Relaxed structures: Pm-3m ZrRu(110) on Fm-3m HfN(100)

2 cells of ZrRu(110) on 3 of HfN(100), with [001] along [011]; the film is strained by +4.0% and −1.9% in the plane and −1.8% along its normal. The learned potential PET-MAD placed the film on the substrate, for up to three pairs of terminations. DFT then relaxed up to 6 Å on each side of the interface, with the rest of the substrate held and the rest of the film rigid, and the same atoms of each slab alone.

The interface (18 Hf, 18 N, 10 Ru and 10 Zr atoms), relaxed in r2SCAN+rVV10:
56
Lattice="3.192 0 0 0 9.5759 0 0 0 38.4" pbc="T T F"
N 0.007 0 7.64
N 0.007 3.192 7.64
N 0.007 6.384 7.64
Hf 1.601 1.596 7.842
Hf 1.601 4.788 7.842
Hf 1.601 7.98 7.842
N 1.6 1.595 9.98
Hf 0.002 3.191 10.001
N 1.6 4.787 9.98
Hf 0.002 6.383 10.001
N 1.6 7.979 9.98
Hf 0.002 9.575 10.001
N 0 0 12.253
Hf 1.596 1.596 12.253
N 0 3.192 12.253
Hf 1.596 4.788 12.253
N 0 6.384 12.253
Hf 1.596 7.98 12.253
N 1.596 1.597 14.425
Hf 0 3.201 14.516
N 1.596 4.792 14.487
Hf 0 6.384 14.536
N 1.596 7.976 14.486
Hf 0 9.568 14.516
Hf 1.596 1.598 16.654
N 0 3.207 16.787
Hf 1.596 4.821 16.767
Hf 1.596 7.949 16.763
N 0 9.563 16.784
N 0 6.385 16.904
N 1.595 1.596 18.812
Hf 0 0.072 19.003
Hf 0 3.12 19.012
N 1.596 8.04 19.045
N 1.596 4.732 19.052
Hf 0 6.388 19.326
Zr 1.596 4.128 21.625
Zr 1.596 8.679 21.628
Ru 0.001 1.62 21.73
Ru 0 6.404 21.92
Zr 1.596 1.616 23.887
Ru 0 4.02 23.97
Zr 1.596 6.403 24.047
Ru 0 8.788 23.97
Ru 0.001 1.616 26.232
Zr 1.597 4.01 26.232
Ru 0.001 6.404 26.232
Zr 1.597 8.797 26.232
Zr 1.602 1.616 28.529
Ru 0 4.008 28.52
Zr 1.602 6.404 28.529
Ru 0 8.796 28.52
Ru 0.006 1.612 30.562
Ru 0.006 6.4 30.562
Zr 1.602 4.01 30.783
Zr 1.602 8.798 30.783

The strained slab of Pm-3m ZrRu(110) alone (10 Ru and 10 Zr atoms), relaxed in r2SCAN+rVV10:
20
Lattice="3.192 0 0 0 9.5759 0 0 0 22.4" pbc="T T F"
Zr 1.603 4.019 6.683
Zr 1.603 8.807 6.683
Ru 0.006 1.624 6.853
Ru 0.006 6.413 6.853
Zr 1.602 1.62 8.933
Ru 0.006 4.017 8.933
Zr 1.602 6.408 8.932
Ru 0.006 8.805 8.933
Ru 0.006 1.62 11.204
Zr 1.602 4.014 11.204
Ru 0.006 6.408 11.204
Zr 1.602 8.802 11.204
Zr 1.608 1.62 13.501
Ru 0.006 4.012 13.492
Zr 1.608 6.408 13.501
Ru 0.006 8.8 13.492
Ru 0.012 1.617 15.534
Ru 0.012 6.405 15.534
Zr 1.608 4.014 15.755
Zr 1.608 8.802 15.755
